Relaxed structures from a DFT study of Zn on C's site in C (Fd-3m)

They can include metastable forms, forms that only their symmetry keeps from distorting, and reference structures, such as a clean host or a free molecule. Many lattices were held, and may come from another functional. Learned potentials proposed many of the starting structures, and made any amorphous part.

A supercell with the defect (215 C and 1 Zn atoms, charge -2), relaxed in r2SCAN:
216
Lattice="0 0 10.6793 0 -10.6793 0 10.6793 0 0" pbc="T T T"
C 4.148 -6.818 0.302
C 2.082 -4.751 0.301
C 0.442 -10.237 0.445
C 4.006 -10.237 0.444
C 7.572 -10.242 0.446
C 2.228 -8.456 0.448
C 5.815 -8.485 0.449
C 9.342 -8.458 0.445
C 0.444 -6.672 0.448
C 7.567 -6.676 0.444
C 5.786 -4.898 0.448
C 9.342 -4.893 0.443
C 0.414 -3.084 0.448
C 4.002 -3.113 0.448
C 7.567 -3.112 0.445
C 2.224 -1.333 0.443
C 5.788 -1.333 0.445
C 9.337 -1.327 0.446
C 6.691 -9.361 1.331
C 10.217 -9.361 1.339
C 3.115 -9.345 1.335
C 4.924 -7.594 1.306
C 8.454 -7.565 1.335
Zn 3.115 -5.784 1.335
C 6.675 -5.784 1.335
C 10.234 -5.785 1.335
C 1.305 -3.975 1.305
C 8.455 -4.004 1.335
C 3.115 -2.224 1.335
C 6.691 -2.208 1.338
C 10.218 -2.208 1.331
C 1.334 -0.445 1.335
C 4.896 -0.445 1.335
C 8.454 -0.445 1.335
C 1.304 -7.595 1.365
C 4.925 -3.974 1.364
C 2.224 -10.237 2.226
C 5.788 -10.236 2.225
C 9.337 -10.242 2.224
C 0.414 -8.485 2.221
C 4.002 -8.456 2.222
C 7.567 -8.458 2.225
C 5.786 -6.671 2.222
C 9.342 -6.676 2.226
C 0.444 -4.898 2.221
C 7.567 -4.893 2.226
C 2.228 -3.114 2.221
C 5.816 -3.084 2.221
C 9.343 -3.112 2.225
C 0.442 -1.333 2.225
C 4.006 -1.333 2.226
C 7.572 -1.327 2.224
C 2.082 -6.818 2.368
C 4.148 -4.752 2.368
C 1.329 -9.356 3.121
C 4.892 -9.343 3.112
C 8.452 -9.346 3.116
C 3.085 -7.595 3.145
C 6.673 -7.562 3.112
C 10.223 -7.57 3.121
C 1.305 -5.814 3.144
C 4.925 -5.755 3.145
C 8.455 -5.785 3.116
C 3.144 -3.975 3.144
C 6.686 -3.999 3.121
C 10.236 -4.007 3.112
C 1.338 -2.226 3.112
C 4.901 -2.213 3.121
C 8.457 -2.223 3.116
C 3.115 -0.445 3.116
C 6.677 -0.443 3.116
C 10.232 -0.447 3.116
C 0.442 -10.24 4.007
C 4.005 -10.237 4.008
C 7.564 -10.234 4.005
C 2.229 -8.485 4.035
C 5.783 -8.452 4.002
C 9.34 -8.457 4.007
C 0.414 -6.671 4.035
C 4.002 -6.672 4.006
C 7.567 -6.675 4.008
C 2.228 -4.898 4.006
C 5.816 -4.899 4.035
C 9.343 -4.895 4.008
C 0.448 -3.117 4.002
C 4.001 -3.084 4.035
C 7.57 -3.112 4.007
C 2.225 -1.333 4.008
C 5.788 -1.33 4.007
C 9.346 -1.336 4.005
C 3.111 -9.361 4.912
C 6.673 -9.343 4.894
C 10.233 -9.346 4.896
C 1.329 -7.57 4.906
C 4.892 -7.562 4.894
C 8.452 -7.566 4.897
C 3.115 -5.785 4.896
C 6.691 -5.781 4.912
C 10.218 -5.789 4.911
C 1.338 -4.007 4.893
C 4.901 -3.999 4.906
C 8.457 -4.003 4.897
C 3.119 -2.208 4.911
C 6.676 -2.223 4.896
C 10.236 -2.226 4.893
C 1.333 -0.447 4.897
C 4.896 -0.443 4.897
C 8.454 -0.445 4.895
C 2.226 -10.242 5.792
C 5.785 -10.234 5.784
C 9.344 -10.235 5.785
C 0.442 -8.457 5.79
C 4.005 -8.458 5.787
C 7.564 -8.455 5.784
C 2.224 -6.676 5.787
C 5.788 -6.675 5.787
C 9.337 -6.674 5.792
C 0.442 -4.895 5.786
C 4.006 -4.893 5.787
C 7.572 -4.896 5.792
C 2.225 -3.112 5.786
C 5.788 -3.112 5.79
C 9.346 -3.115 5.784
C 0.445 -1.336 5.784
C 4.004 -1.327 5.792
C 7.565 -1.335 5.785
C 1.333 -9.346 6.677
C 4.896 -9.346 6.673
C 8.454 -9.345 6.675
C 3.115 -7.565 6.675
C 6.676 -7.566 6.673
C 10.232 -7.566 6.677
C 1.334 -5.785 6.675
C 4.896 -5.785 6.675
C 8.454 -5.785 6.675
C 3.115 -4.004 6.675
C 6.677 -4.003 6.677
C 10.232 -4.003 6.673
C 1.333 -2.223 6.673
C 4.896 -2.223 6.677
C 8.454 -2.224 6.675
C 3.115 -0.445 6.675
C 6.675 -0.445 6.675
C 10.234 -0.445 6.675
C 0.445 -10.234 7.565
C 4.004 -10.242 7.557
C 7.565 -10.235 7.564
C 2.225 -8.458 7.562
C 5.787 -8.457 7.56
C 9.345 -8.455 7.565
C 0.442 -6.675 7.562
C 4.006 -6.676 7.562
C 7.572 -6.674 7.557
C 2.224 -4.893 7.562
C 5.788 -4.895 7.562
C 9.337 -4.895 7.557
C 0.442 -3.112 7.559
C 4.005 -3.112 7.562
C 7.564 -3.114 7.565
C 2.226 -1.327 7.557
C 5.785 -1.336 7.565
C 9.344 -1.335 7.564
C 3.119 -9.361 8.438
C 4.9 -7.57 8.443
C 6.691 -5.788 8.438
C 10.217 -5.781 8.438
C 1.329 -3.999 8.443
C 3.111 -2.208 8.438
C 6.676 -9.346 8.453
C 10.235 -9.343 8.456
C 1.337 -7.562 8.456
C 8.456 -7.566 8.453
C 3.115 -5.785 8.454
C 4.892 -4.007 8.456
C 8.452 -4.003 8.452
C 6.673 -2.226 8.456
C 10.233 -2.223 8.453
C 1.333 -0.443 8.452
C 4.896 -0.447 8.453
C 8.454 -0.445 8.454
C 2.225 -10.236 9.341
C 5.787 -10.239 9.342
C 9.345 -10.234 9.344
C 0.447 -8.452 9.347
C 4.001 -8.485 9.314
C 7.569 -8.457 9.342
C 2.228 -6.671 9.343
C 5.815 -6.671 9.314
C 9.342 -6.675 9.341
C 0.414 -4.898 9.313
C 4.002 -4.898 9.343
C 7.567 -4.895 9.341
C 2.229 -3.084 9.313
C 5.783 -3.117 9.347
C 9.34 -3.112 9.341
C 0.442 -1.33 9.341
C 4.005 -1.333 9.341
C 7.564 -1.336 9.344
C 4.9 -9.356 10.229
C 1.337 -9.343 10.237
C 8.456 -9.346 10.233
C 3.144 -7.594 10.205
C 6.686 -7.57 10.229
C 10.235 -7.562 10.237
C 1.304 -5.755 10.204
C 4.924 -5.814 10.205
C 8.454 -5.785 10.233
C 3.085 -3.974 10.204
C 6.673 -4.007 10.237
C 10.223 -3.999 10.228
C 1.329 -2.213 10.228
C 4.892 -2.226 10.237
C 8.452 -2.223 10.233
C 3.115 -0.445 10.233
C 6.676 -0.447 10.233
C 10.232 -0.443 10.233
